Relaxed structures: Pm-3n W(100) on P63mc ZnO(10-10)

2 cells of W(100) on 3 of ZnO(10-10), with [010] along [0001]; the film is strained by +3.3% and −3.8% in the plane and +0.4% along its normal. The learned potential PET-MAD placed the film on the substrate, for up to three pairs of terminations. DFT then relaxed up to 6 Å on each side of the interface, with the rest of the substrate held and the rest of the film rigid, and the same atoms of each slab alone.

The strained slab of Pm-3n W(100) alone (W40), relaxed in r2SCAN+rVV10:
40
Lattice="0 5.2019 0 -9.6961 0 0 0 0 25.6" pbc="T T F"
W -6.458 0.391 7.235
W -1.61 0.391 7.235
W -6.458 2.993 8.254
W -1.61 2.993 8.254
W -8.882 1.683 8.401
W -4.034 1.683 8.401
W -8.882 4.302 8.401
W -4.034 4.302 8.401
W -6.459 0.391 9.613
W -1.61 0.391 9.613
W -7.666 2.992 10.84
W -5.251 2.992 10.841
W -2.818 2.992 10.84
W -0.403 2.992 10.841
W -8.883 0.391 10.904
W -4.035 0.391 10.904
W -6.458 0.392 12.187
W -1.61 0.392 12.187
W -8.881 1.692 13.398
W -4.033 1.692 13.398
W -6.458 2.992 13.399
W -1.61 2.992 13.399
W -8.883 4.293 13.399
W -4.035 4.293 13.399
W -6.459 0.39 14.695
W -1.611 0.39 14.695
W -8.88 0.392 15.871
W -4.031 0.392 15.871
W -7.661 2.989 15.882
W -5.251 2.99 15.883
W -2.813 2.989 15.882
W -0.403 2.99 15.883
W -6.451 0.383 17.348
W -1.603 0.383 17.348
W -8.875 1.688 18.22
W -4.027 1.688 18.22
W -8.874 4.291 18.223
W -4.026 4.291 18.223
W -6.45 2.994 18.361
W -1.602 2.994 18.361

The interface (O48W40Zn48), relaxed in r2SCAN+rVV10:
136
Lattice="0 5.2019 0 -9.6961 0 0 0 0 48" pbc="T T F"
O -8.083 3.217 7.231
O -4.851 3.217 7.231
O -1.619 3.217 7.231
Zn -8.087 5.027 7.555
Zn -4.855 5.027 7.555
Zn -1.623 5.027 7.555
Zn -6.467 2.608 8.034
Zn -3.235 2.608 8.034
Zn -0.003 2.608 8.034
O -6.471 0.644 8.16
O -3.239 0.644 8.16
O -0.007 0.644 8.16
O -6.465 3.235 9.99
O -3.233 3.235 9.99
O -0.001 3.235 9.99
Zn -6.465 5.194 10.063
Zn -3.233 5.194 10.063
Zn -0.001 5.194 10.063
O -8.081 0.644 10.939
O -4.849 0.644 10.939
O -1.617 0.644 10.939
Zn -8.081 2.624 10.907
Zn -4.849 2.624 10.907
Zn -1.617 2.624 10.907
Zn -8.08 0.002 12.793
Zn -4.848 0.002 12.793
Zn -1.616 0.002 12.793
O -8.08 3.228 12.793
O -4.848 3.228 12.793
O -1.616 3.228 12.793
O -6.464 0.627 13.726
O -3.232 0.627 13.726
O 0 0.627 13.726
Zn -6.464 2.603 13.726
Zn -3.232 2.603 13.726
Zn 0 2.603 13.726
Zn -6.464 0.002 15.592
Zn -3.232 0.002 15.592
Zn 0 0.002 15.592
O -6.464 3.228 15.592
O -3.232 3.228 15.592
O 0 3.228 15.592
O -8.08 0.627 16.525
O -4.848 0.627 16.525
O -1.616 0.627 16.525
Zn -8.08 2.603 16.525
Zn -4.848 2.603 16.525
Zn -1.616 2.603 16.525
Zn -8.08 0.002 18.391
Zn -4.848 0.002 18.391
Zn -1.616 0.002 18.391
O -8.08 3.228 18.391
O -4.848 3.228 18.391
O -1.616 3.228 18.391
O -6.464 0.627 19.324
O -3.232 0.627 19.324
O 0 0.627 19.324
Zn -6.464 2.603 19.324
Zn -3.232 2.603 19.324
Zn 0 2.603 19.324
Zn -6.464 0.002 21.19
Zn -3.232 0.002 21.19
Zn 0 0.002 21.19
O -6.464 3.228 21.19
O -3.232 3.228 21.19
O 0 3.228 21.19
O -8.08 0.627 22.123
O -4.848 0.627 22.123
O -1.616 0.627 22.123
Zn -8.08 2.603 22.123
Zn -4.848 2.603 22.123
Zn -1.616 2.603 22.123
O -1.625 3.257 23.945
Zn -1.613 0.024 23.954
O -7.923 3.219 24.012
O -5.017 3.213 24.027
Zn -7.944 5.184 24.004
Zn -4.987 5.182 24.01
O -9.6 0.665 24.697
O -3.327 0.661 24.699
Zn -9.632 2.613 24.724
Zn -3.307 2.61 24.74
Zn -6.481 2.578 25.213
O -6.468 0.582 25.301
Zn -2.845 0.086 26.519
Zn -0.335 0.093 26.54
O -3.206 3.367 26.533
O 0 3.374 26.514
Zn -1.586 2.224 27.03
Zn -6.524 0.064 27.188
O -6.605 3.155 27.27
O -8.69 0.658 27.949
O -4.028 0.661 28.016
Zn -8.811 2.794 28.087
Zn -3.956 2.83 28.18
O -1.528 4.755 28.471
W -6.415 3.213 29.231
W -7.59 0.627 29.692
W -5.201 0.62 29.675
W -2.752 0.717 29.732
W -0.332 0.725 29.732
W -1.532 3.222 29.685
W -8.716 3.213 30.697
W -4.03 3.211 30.729
W -8.792 0.645 32.127
W -3.976 0.647 32.126
W -6.382 1.942 32.079
W -6.385 4.527 32.097
W -1.536 4.549 32.101
W -1.53 1.964 32.151
W -8.809 3.254 33.315
W -3.96 3.251 33.325
W -7.595 0.644 34.627
W -5.17 0.644 34.626
W -2.747 0.644 34.627
W -0.322 0.644 34.626
W -6.384 3.245 34.627
W -1.536 3.245 34.627
W -8.805 3.245 35.873
W -3.957 3.245 35.873
W -8.806 0.646 37.15
W -3.958 0.646 37.15
W -6.382 1.953 37.157
W -1.534 1.953 37.157
W -6.38 4.538 37.155
W -1.532 4.538 37.155
W -8.804 3.244 38.411
W -3.956 3.244 38.411
W -7.58 0.642 39.605
W -5.173 0.648 39.607
W -2.732 0.642 39.605
W -0.325 0.648 39.607
W -6.377 3.248 39.816
W -1.529 3.248 39.816
W -8.799 3.243 40.802
W -3.951 3.243 40.802

The strained slab of Pm-3n W(100) alone (W40), relaxed in r2SCAN+rVV10:
40
Lattice="0 5.2019 0 -9.6961 0 0 0 0 25.6" pbc="T T F"
W -6.915 3.2 7.216
W -2.066 3.192 7.215
W -8.104 0.598 7.349
W -5.719 0.601 7.348
W -3.256 0.589 7.348
W -0.872 0.593 7.348
W -9.338 3.195 8.206
W -4.49 3.195 8.205
W -9.338 0.594 9.721
W -4.49 0.594 9.721
W -6.915 1.907 9.694
W -2.067 1.916 9.693
W -6.913 4.471 9.693
W -2.066 4.481 9.693
W -9.338 3.194 10.876
W -4.49 3.194 10.875
W -8.126 0.593 12.203
W -5.701 0.593 12.202
W -3.277 0.593 12.203
W -0.853 0.593 12.202
W -6.915 3.194 12.203
W -2.067 3.194 12.203
W -9.336 3.193 13.45
W -4.488 3.193 13.45
W -9.336 0.594 14.726
W -4.488 0.594 14.726
W -6.913 1.902 14.733
W -2.065 1.902 14.733
W -6.911 4.487 14.731
W -2.063 4.487 14.731
W -9.335 3.193 15.987
W -4.487 3.193 15.987
W -8.111 0.591 17.181
W -5.704 0.597 17.183
W -3.263 0.591 17.181
W -0.856 0.597 17.183
W -6.908 3.196 17.392
W -2.06 3.196 17.392
W -9.33 3.191 18.378
W -4.482 3.191 18.378
